Relaxed surfaces of Hf3PdSb7 (Pnma)

Miller indices refer to the conventional cell with roughly a = 17.6 Å, b = 4.0 Å, c = 14.6 Å. A slab's termination, or an adsorbate's site, needn't be the most stable one. Unless it was free, the lattice is the bulk crystal's, which may come from another functional.

A (100) slab (12 Hf, 4 Pd and 28 Sb atoms), relaxed in RPBE:
44
Lattice="4.0196 0 0 0 14.8204 0 0 0 32.0566" pbc="T T F"
Sb 3.015 4.392 7.452
Sb 3.015 1.083 7.564
Pd 1.005 2.774 8.395
Sb 3.015 8.268 8.689
Sb 3.015 12.264 8.655
Hf 1.005 5.971 9.104
Hf 1.005 14.436 9.336
Hf 1.005 10.356 9.841
Sb 1.005 2.635 11.022
Sb 3.015 5.194 11.235
Sb 3.015 0.254 11.49
Sb 1.005 7.719 11.58
Sb 1.005 12.663 11.929
Sb 3.015 10.147 12.155
Hf 3.015 2.748 13.335
Hf 3.015 6.953 13.717
Hf 3.015 13.507 14.089
Sb 1.005 4.793 14.302
Sb 1.005 0.861 14.752
Pd 3.015 10.248 14.856
Sb 1.005 8.475 15.367
Sb 1.005 11.937 15.667
Sb 3.015 2.884 16.389
Sb 3.015 6.345 16.689
Pd 1.005 4.572 17.2
Sb 3.015 13.959 17.304
Sb 3.015 10.027 17.755
Hf 1.005 1.314 17.968
Hf 1.005 7.867 18.339
Hf 1.005 12.073 18.721
Sb 1.005 4.673 19.902
Sb 3.015 2.157 20.127
Sb 3.015 7.101 20.477
Sb 1.005 14.567 20.567
Sb 1.005 9.626 20.822
Sb 3.015 12.185 21.035
Hf 3.015 4.465 22.216
Hf 3.015 0.385 22.721
Hf 3.015 8.85 22.952
Sb 1.005 2.556 23.402
Sb 1.005 6.552 23.368
Pd 3.015 12.047 23.662
Sb 1.005 13.738 24.493
Sb 1.005 10.428 24.604

A (100) slab with H added as an adsorbate (1 H, 24 Hf, 8 Pd and 56 Sb atoms), relaxed in RPBE with the first 72 atoms held:
89
Lattice="8.0391 0 0 0 14.8204 0 0 0 32.0566" pbc="T T F"
Sb 3.015 4.392 6.202
Sb 7.034 4.392 6.202
Sb 3.015 1.083 6.314
Sb 7.034 1.083 6.314
Pd 1.005 2.774 7.145
Pd 5.024 2.774 7.145
Sb 3.015 8.268 7.439
Sb 7.034 8.268 7.439
Sb 3.015 12.264 7.405
Sb 7.034 12.264 7.405
Hf 1.005 5.971 7.854
Hf 5.024 5.971 7.854
Hf 1.005 14.436 8.086
Hf 5.024 14.436 8.086
Hf 1.005 10.356 8.591
Hf 5.024 10.356 8.591
Sb 1.005 2.635 9.772
Sb 5.024 2.635 9.772
Sb 3.015 5.194 9.985
Sb 7.034 5.194 9.985
Sb 3.015 0.254 10.24
Sb 7.034 0.254 10.24
Sb 1.005 7.719 10.33
Sb 5.024 7.719 10.33
Sb 1.005 12.663 10.679
Sb 5.024 12.663 10.679
Sb 3.015 10.147 10.905
Sb 7.034 10.147 10.905
Hf 3.015 2.748 12.085
Hf 7.034 2.748 12.085
Hf 3.015 6.953 12.467
Hf 7.034 6.953 12.467
Hf 3.015 13.507 12.839
Hf 7.034 13.507 12.839
Sb 1.005 4.793 13.052
Sb 5.024 4.793 13.052
Sb 1.005 0.861 13.502
Sb 5.024 0.861 13.502
Pd 3.015 10.248 13.606
Pd 7.034 10.248 13.606
Sb 1.005 8.475 14.117
Sb 5.024 8.475 14.117
Sb 1.005 11.937 14.417
Sb 5.024 11.937 14.417
Sb 3.015 2.884 15.139
Sb 7.034 2.884 15.139
Sb 3.015 6.345 15.439
Sb 7.034 6.345 15.439
Pd 1.005 4.572 15.95
Pd 5.024 4.572 15.95
Sb 3.015 13.959 16.054
Sb 7.034 13.959 16.054
Sb 3.015 10.027 16.505
Sb 7.034 10.027 16.505
Hf 1.005 1.314 16.718
Hf 5.024 1.314 16.718
Hf 1.005 7.867 17.089
Hf 5.024 7.867 17.089
Hf 1.005 12.073 17.471
Hf 5.024 12.073 17.471
Sb 1.005 4.673 18.652
Sb 5.024 4.673 18.652
Sb 3.015 2.157 18.877
Sb 7.034 2.157 18.877
Sb 3.015 7.101 19.227
Sb 7.034 7.101 19.227
Sb 1.005 14.567 19.317
Sb 5.024 14.567 19.317
Sb 1.005 9.626 19.572
Sb 5.024 9.626 19.572
Sb 3.015 12.185 19.785
Sb 7.034 12.185 19.785
Hf 2.993 4.448 20.96
Hf 7.056 4.449 20.96
Hf 3.013 0.402 21.469
Hf 7.036 0.402 21.469
Hf 2.986 8.884 21.707
Hf 7.063 8.883 21.707
Sb 1.006 6.574 22.097
Sb 1.005 2.565 22.195
Sb 5.024 2.57 22.152
Sb 5.024 6.534 22.25
Pd 3.015 12.051 22.415
Pd 7.034 12.05 22.415
Sb 1.005 13.728 23.231
Sb 5.025 13.745 23.235
Sb 1.005 10.43 23.413
Sb 5.024 10.435 23.359
H 5.024 6.222 23.949

A (100) slab with H added as an adsorbate (1 H, 24 Hf, 8 Pd and 56 Sb atoms), relaxed in RPBE with the first 72 atoms held:
89
Lattice="8.0391 0 0 0 14.8204 0 0 0 32.0566" pbc="T T F"
Sb 3.015 4.392 6.202
Sb 7.034 4.392 6.202
Sb 3.015 1.083 6.314
Sb 7.034 1.083 6.314
Pd 1.005 2.774 7.145
Pd 5.024 2.774 7.145
Sb 3.015 8.268 7.439
Sb 7.034 8.268 7.439
Sb 3.015 12.264 7.405
Sb 7.034 12.264 7.405
Hf 1.005 5.971 7.854
Hf 5.024 5.971 7.854
Hf 1.005 14.436 8.086
Hf 5.024 14.436 8.086
Hf 1.005 10.356 8.591
Hf 5.024 10.356 8.591
Sb 1.005 2.635 9.772
Sb 5.024 2.635 9.772
Sb 3.015 5.194 9.985
Sb 7.034 5.194 9.985
Sb 3.015 0.254 10.24
Sb 7.034 0.254 10.24
Sb 1.005 7.719 10.33
Sb 5.024 7.719 10.33
Sb 1.005 12.663 10.679
Sb 5.024 12.663 10.679
Sb 3.015 10.147 10.905
Sb 7.034 10.147 10.905
Hf 3.015 2.748 12.085
Hf 7.034 2.748 12.085
Hf 3.015 6.953 12.467
Hf 7.034 6.953 12.467
Hf 3.015 13.507 12.839
Hf 7.034 13.507 12.839
Sb 1.005 4.793 13.052
Sb 5.024 4.793 13.052
Sb 1.005 0.861 13.502
Sb 5.024 0.861 13.502
Pd 3.015 10.248 13.606
Pd 7.034 10.248 13.606
Sb 1.005 8.475 14.117
Sb 5.024 8.475 14.117
Sb 1.005 11.937 14.417
Sb 5.024 11.937 14.417
Sb 3.015 2.884 15.139
Sb 7.034 2.884 15.139
Sb 3.015 6.345 15.439
Sb 7.034 6.345 15.439
Pd 1.005 4.572 15.95
Pd 5.024 4.572 15.95
Sb 3.015 13.959 16.054
Sb 7.034 13.959 16.054
Sb 3.015 10.027 16.505
Sb 7.034 10.027 16.505
Hf 1.005 1.314 16.718
Hf 5.024 1.314 16.718
Hf 1.005 7.867 17.089
Hf 5.024 7.867 17.089
Hf 1.005 12.073 17.471
Hf 5.024 12.073 17.471
Sb 1.005 4.673 18.652
Sb 5.024 4.673 18.652
Sb 3.015 2.157 18.877
Sb 7.034 2.157 18.877
Sb 3.015 7.101 19.227
Sb 7.034 7.101 19.227
Sb 1.005 14.567 19.317
Sb 5.024 14.567 19.317
Sb 1.005 9.626 19.572
Sb 5.024 9.626 19.572
Sb 3.015 12.185 19.785
Sb 7.034 12.185 19.785
Hf 3.028 4.453 20.957
Hf 7.021 4.453 20.957
Hf 3.019 0.386 21.47
Hf 7.03 0.386 21.47
Hf 2.985 8.81 21.706
Hf 7.064 8.81 21.706
Sb 1.005 2.568 22.144
Sb 5.024 6.563 22.149
Sb 5.024 2.547 22.18
Sb 1.005 6.453 22.181
H 1.005 9.171 22.407
Pd 2.993 12.004 22.423
Pd 7.056 12.004 22.423
Sb 5.024 13.72 23.211
Sb 5.024 10.411 23.339
Sb 1.005 13.786 23.279
Sb 1.005 10.667 23.704

A (100) slab with N added as an adsorbate (24 Hf, 1 N, 8 Pd and 56 Sb atoms), relaxed in RPBE with the first 72 atoms held:
89
Lattice="8.0391 0 0 0 14.8204 0 0 0 32.0566" pbc="T T F"
Sb 3.015 4.392 6.202
Sb 7.034 4.392 6.202
Sb 3.015 1.083 6.314
Sb 7.034 1.083 6.314
Pd 1.005 2.774 7.145
Pd 5.024 2.774 7.145
Sb 3.015 8.268 7.439
Sb 7.034 8.268 7.439
Sb 3.015 12.264 7.405
Sb 7.034 12.264 7.405
Hf 1.005 5.971 7.854
Hf 5.024 5.971 7.854
Hf 1.005 14.436 8.086
Hf 5.024 14.436 8.086
Hf 1.005 10.356 8.591
Hf 5.024 10.356 8.591
Sb 1.005 2.635 9.772
Sb 5.024 2.635 9.772
Sb 3.015 5.194 9.985
Sb 7.034 5.194 9.985
Sb 3.015 0.254 10.24
Sb 7.034 0.254 10.24
Sb 1.005 7.719 10.33
Sb 5.024 7.719 10.33
Sb 1.005 12.663 10.679
Sb 5.024 12.663 10.679
Sb 3.015 10.147 10.905
Sb 7.034 10.147 10.905
Hf 3.015 2.748 12.085
Hf 7.034 2.748 12.085
Hf 3.015 6.953 12.467
Hf 7.034 6.953 12.467
Hf 3.015 13.507 12.839
Hf 7.034 13.507 12.839
Sb 1.005 4.793 13.052
Sb 5.024 4.793 13.052
Sb 1.005 0.861 13.502
Sb 5.024 0.861 13.502
Pd 3.015 10.248 13.606
Pd 7.034 10.248 13.606
Sb 1.005 8.475 14.117
Sb 5.024 8.475 14.117
Sb 1.005 11.937 14.417
Sb 5.024 11.937 14.417
Sb 3.015 2.884 15.139
Sb 7.034 2.884 15.139
Sb 3.015 6.345 15.439
Sb 7.034 6.345 15.439
Pd 1.005 4.572 15.95
Pd 5.024 4.572 15.95
Sb 3.015 13.959 16.054
Sb 7.034 13.959 16.054
Sb 3.015 10.027 16.505
Sb 7.034 10.027 16.505
Hf 1.005 1.314 16.718
Hf 5.024 1.314 16.718
Hf 1.005 7.867 17.089
Hf 5.024 7.867 17.089
Hf 1.005 12.073 17.471
Hf 5.024 12.073 17.471
Sb 1.005 4.673 18.652
Sb 5.024 4.673 18.652
Sb 3.015 2.157 18.877
Sb 7.034 2.157 18.877
Sb 3.015 7.101 19.227
Sb 7.034 7.101 19.227
Sb 1.005 14.567 19.317
Sb 5.024 14.567 19.317
Sb 1.005 9.626 19.572
Sb 5.024 9.626 19.572
Sb 3.015 12.185 19.785
Sb 7.034 12.185 19.785
Hf 2.918 4.339 20.97
Hf 7.131 4.338 20.97
Hf 2.968 0.297 21.482
Hf 7.081 0.297 21.482
Hf 3.174 8.927 21.805
Hf 6.874 8.927 21.805
Sb 1.005 6.605 22.084
Sb 5.024 2.398 22.251
Sb 1.005 2.459 22.25
Pd 3.065 11.883 22.444
Pd 6.984 11.882 22.444
N 5.024 8.654 22.641
Sb 5.024 5.186 22.891
Sb 1.005 13.629 23.238
Sb 5.025 13.732 23.223
Sb 1.005 10.425 23.537
Sb 5.024 10.58 23.843

A (100) slab with N added as an adsorbate (24 Hf, 1 N, 8 Pd and 56 Sb atoms), relaxed in RPBE with the first 72 atoms held:
89
Lattice="8.0391 0 0 0 14.8204 0 0 0 32.0566" pbc="T T F"
Sb 3.015 4.392 6.202
Sb 7.034 4.392 6.202
Sb 3.015 1.083 6.314
Sb 7.034 1.083 6.314
Pd 1.005 2.774 7.145
Pd 5.024 2.774 7.145
Sb 3.015 8.268 7.439
Sb 7.034 8.268 7.439
Sb 3.015 12.264 7.405
Sb 7.034 12.264 7.405
Hf 1.005 5.971 7.854
Hf 5.024 5.971 7.854
Hf 1.005 14.436 8.086
Hf 5.024 14.436 8.086
Hf 1.005 10.356 8.591
Hf 5.024 10.356 8.591
Sb 1.005 2.635 9.772
Sb 5.024 2.635 9.772
Sb 3.015 5.194 9.985
Sb 7.034 5.194 9.985
Sb 3.015 0.254 10.24
Sb 7.034 0.254 10.24
Sb 1.005 7.719 10.33
Sb 5.024 7.719 10.33
Sb 1.005 12.663 10.679
Sb 5.024 12.663 10.679
Sb 3.015 10.147 10.905
Sb 7.034 10.147 10.905
Hf 3.015 2.748 12.085
Hf 7.034 2.748 12.085
Hf 3.015 6.953 12.467
Hf 7.034 6.953 12.467
Hf 3.015 13.507 12.839
Hf 7.034 13.507 12.839
Sb 1.005 4.793 13.052
Sb 5.024 4.793 13.052
Sb 1.005 0.861 13.502
Sb 5.024 0.861 13.502
Pd 3.015 10.248 13.606
Pd 7.034 10.248 13.606
Sb 1.005 8.475 14.117
Sb 5.024 8.475 14.117
Sb 1.005 11.937 14.417
Sb 5.024 11.937 14.417
Sb 3.015 2.884 15.139
Sb 7.034 2.884 15.139
Sb 3.015 6.345 15.439
Sb 7.034 6.345 15.439
Pd 1.005 4.572 15.95
Pd 5.024 4.572 15.95
Sb 3.015 13.959 16.054
Sb 7.034 13.959 16.054
Sb 3.015 10.027 16.505
Sb 7.034 10.027 16.505
Hf 1.005 1.314 16.718
Hf 5.024 1.314 16.718
Hf 1.005 7.867 17.089
Hf 5.024 7.867 17.089
Hf 1.005 12.073 17.471
Hf 5.024 12.073 17.471
Sb 1.005 4.673 18.652
Sb 5.024 4.673 18.652
Sb 3.015 2.157 18.877
Sb 7.034 2.157 18.877
Sb 3.015 7.101 19.227
Sb 7.034 7.101 19.227
Sb 1.005 14.567 19.317
Sb 5.024 14.567 19.317
Sb 1.005 9.626 19.572
Sb 5.024 9.626 19.572
Sb 3.015 12.185 19.785
Sb 7.034 12.185 19.785
Hf 2.85 4.306 21.029
Hf 7.199 4.306 21.029
Hf 3.068 0.368 21.476
Hf 6.981 0.368 21.476
Hf 3.142 8.952 21.723
Hf 6.907 8.952 21.723
N 1.005 4.347 21.878
Sb 5.024 6.505 22.073
Sb 5.024 2.532 22.186
Pd 2.945 12.001 22.44
Pd 7.104 12.001 22.44
Sb 1.005 2.174 22.73
Sb 1.005 7.634 23.185
Sb 5.024 13.679 23.27
Sb 1.005 13.802 23.295
Sb 5.024 10.53 23.506
Sb 1.005 10.513 23.713

A (100) slab with N added as an adsorbate (24 Hf, 1 N, 8 Pd and 56 Sb atoms), relaxed in RPBE with the first 72 atoms held:
89
Lattice="8.0391 0 0 0 14.8204 0 0 0 32.0566" pbc="T T F"
Sb 3.015 4.392 6.202
Sb 7.034 4.392 6.202
Sb 3.015 1.083 6.314
Sb 7.034 1.083 6.314
Pd 1.005 2.774 7.145
Pd 5.024 2.774 7.145
Sb 3.015 8.268 7.439
Sb 7.034 8.268 7.439
Sb 3.015 12.264 7.405
Sb 7.034 12.264 7.405
Hf 1.005 5.971 7.854
Hf 5.024 5.971 7.854
Hf 1.005 14.436 8.086
Hf 5.024 14.436 8.086
Hf 1.005 10.356 8.591
Hf 5.024 10.356 8.591
Sb 1.005 2.635 9.772
Sb 5.024 2.635 9.772
Sb 3.015 5.194 9.985
Sb 7.034 5.194 9.985
Sb 3.015 0.254 10.24
Sb 7.034 0.254 10.24
Sb 1.005 7.719 10.33
Sb 5.024 7.719 10.33
Sb 1.005 12.663 10.679
Sb 5.024 12.663 10.679
Sb 3.015 10.147 10.905
Sb 7.034 10.147 10.905
Hf 3.015 2.748 12.085
Hf 7.034 2.748 12.085
Hf 3.015 6.953 12.467
Hf 7.034 6.953 12.467
Hf 3.015 13.507 12.839
Hf 7.034 13.507 12.839
Sb 1.005 4.793 13.052
Sb 5.024 4.793 13.052
Sb 1.005 0.861 13.502
Sb 5.024 0.861 13.502
Pd 3.015 10.248 13.606
Pd 7.034 10.248 13.606
Sb 1.005 8.475 14.117
Sb 5.024 8.475 14.117
Sb 1.005 11.937 14.417
Sb 5.024 11.937 14.417
Sb 3.015 2.884 15.139
Sb 7.034 2.884 15.139
Sb 3.015 6.345 15.439
Sb 7.034 6.345 15.439
Pd 1.005 4.572 15.95
Pd 5.024 4.572 15.95
Sb 3.015 13.959 16.054
Sb 7.034 13.959 16.054
Sb 3.015 10.027 16.505
Sb 7.034 10.027 16.505
Hf 1.005 1.314 16.718
Hf 5.024 1.314 16.718
Hf 1.005 7.867 17.089
Hf 5.024 7.867 17.089
Hf 1.005 12.073 17.471
Hf 5.024 12.073 17.471
Sb 1.005 4.673 18.652
Sb 5.024 4.673 18.652
Sb 3.015 2.157 18.877
Sb 7.034 2.157 18.877
Sb 3.015 7.101 19.227
Sb 7.034 7.101 19.227
Sb 1.005 14.567 19.317
Sb 5.024 14.567 19.317
Sb 1.005 9.626 19.572
Sb 5.024 9.626 19.572
Sb 3.015 12.185 19.785
Sb 7.034 12.185 19.785
Hf 3.065 4.264 20.9
Hf 6.984 4.264 20.9
Hf 3.006 0.541 21.465
Hf 7.043 0.541 21.465
Hf 2.788 9.635 21.92
Hf 7.261 9.635 21.92
Sb 5.024 2.64 22.314
Sb 1.005 2.746 22.263
Sb 3.645 6.767 22.484
Sb 6.403 6.767 22.484
Pd 2.985 12.409 22.521
Pd 7.064 12.409 22.521
N 1.005 9.411 22.823
Sb 5.024 14.111 23.391
Sb 1.005 14.189 23.367
Sb 5.024 10.944 23.685
Sb 1.005 11.248 24.098

A (100) slab (24 Hf, 8 Pd and 56 Sb atoms), relaxed in RPBE with the first 72 atoms held:
88
Lattice="8.0391 0 0 0 14.8204 0 0 0 32.0566" pbc="T T F"
Sb 3.015 4.392 6.202
Sb 7.034 4.392 6.202
Sb 3.015 1.083 6.314
Sb 7.034 1.083 6.314
Pd 1.005 2.774 7.145
Pd 5.024 2.774 7.145
Sb 3.015 8.268 7.439
Sb 7.034 8.268 7.439
Sb 3.015 12.264 7.405
Sb 7.034 12.264 7.405
Hf 1.005 5.971 7.854
Hf 5.024 5.971 7.854
Hf 1.005 14.436 8.086
Hf 5.024 14.436 8.086
Hf 1.005 10.356 8.591
Hf 5.024 10.356 8.591
Sb 1.005 2.635 9.772
Sb 5.024 2.635 9.772
Sb 3.015 5.194 9.985
Sb 7.034 5.194 9.985
Sb 3.015 0.254 10.24
Sb 7.034 0.254 10.24
Sb 1.005 7.719 10.33
Sb 5.024 7.719 10.33
Sb 1.005 12.663 10.679
Sb 5.024 12.663 10.679
Sb 3.015 10.147 10.905
Sb 7.034 10.147 10.905
Hf 3.015 2.748 12.085
Hf 7.034 2.748 12.085
Hf 3.015 6.953 12.467
Hf 7.034 6.953 12.467
Hf 3.015 13.507 12.839
Hf 7.034 13.507 12.839
Sb 1.005 4.793 13.052
Sb 5.024 4.793 13.052
Sb 1.005 0.861 13.502
Sb 5.024 0.861 13.502
Pd 3.015 10.248 13.606
Pd 7.034 10.248 13.606
Sb 1.005 8.475 14.117
Sb 5.024 8.475 14.117
Sb 1.005 11.937 14.417
Sb 5.024 11.937 14.417
Sb 3.015 2.884 15.139
Sb 7.034 2.884 15.139
Sb 3.015 6.345 15.439
Sb 7.034 6.345 15.439
Pd 1.005 4.572 15.95
Pd 5.024 4.572 15.95
Sb 3.015 13.959 16.054
Sb 7.034 13.959 16.054
Sb 3.015 10.027 16.505
Sb 7.034 10.027 16.505
Hf 1.005 1.314 16.718
Hf 5.024 1.314 16.718
Hf 1.005 7.867 17.089
Hf 5.024 7.867 17.089
Hf 1.005 12.073 17.471
Hf 5.024 12.073 17.471
Sb 1.005 4.673 18.652
Sb 5.024 4.673 18.652
Sb 3.015 2.157 18.877
Sb 7.034 2.157 18.877
Sb 3.015 7.101 19.227
Sb 7.034 7.101 19.227
Sb 1.005 14.567 19.317
Sb 5.024 14.567 19.317
Sb 1.005 9.626 19.572
Sb 5.024 9.626 19.572
Sb 3.015 12.185 19.785
Sb 7.034 12.185 19.785
Hf 2.916 4.378 20.973
Hf 7.133 4.378 20.973
Hf 2.962 0.354 21.473
Hf 7.087 0.354 21.473
Hf 2.874 9.044 21.703
Hf 7.175 9.044 21.703
Sb 1.005 6.669 22.138
Sb 5.024 2.428 22.302
Sb 1.005 2.511 22.26
Pd 3.101 12.025 22.445
Pd 6.948 12.025 22.445
Sb 5.024 5.255 22.864
Sb 5.024 13.841 23.247
Sb 1.005 13.65 23.261
Sb 5.024 10.215 23.415
Sb 1.005 10.503 23.497
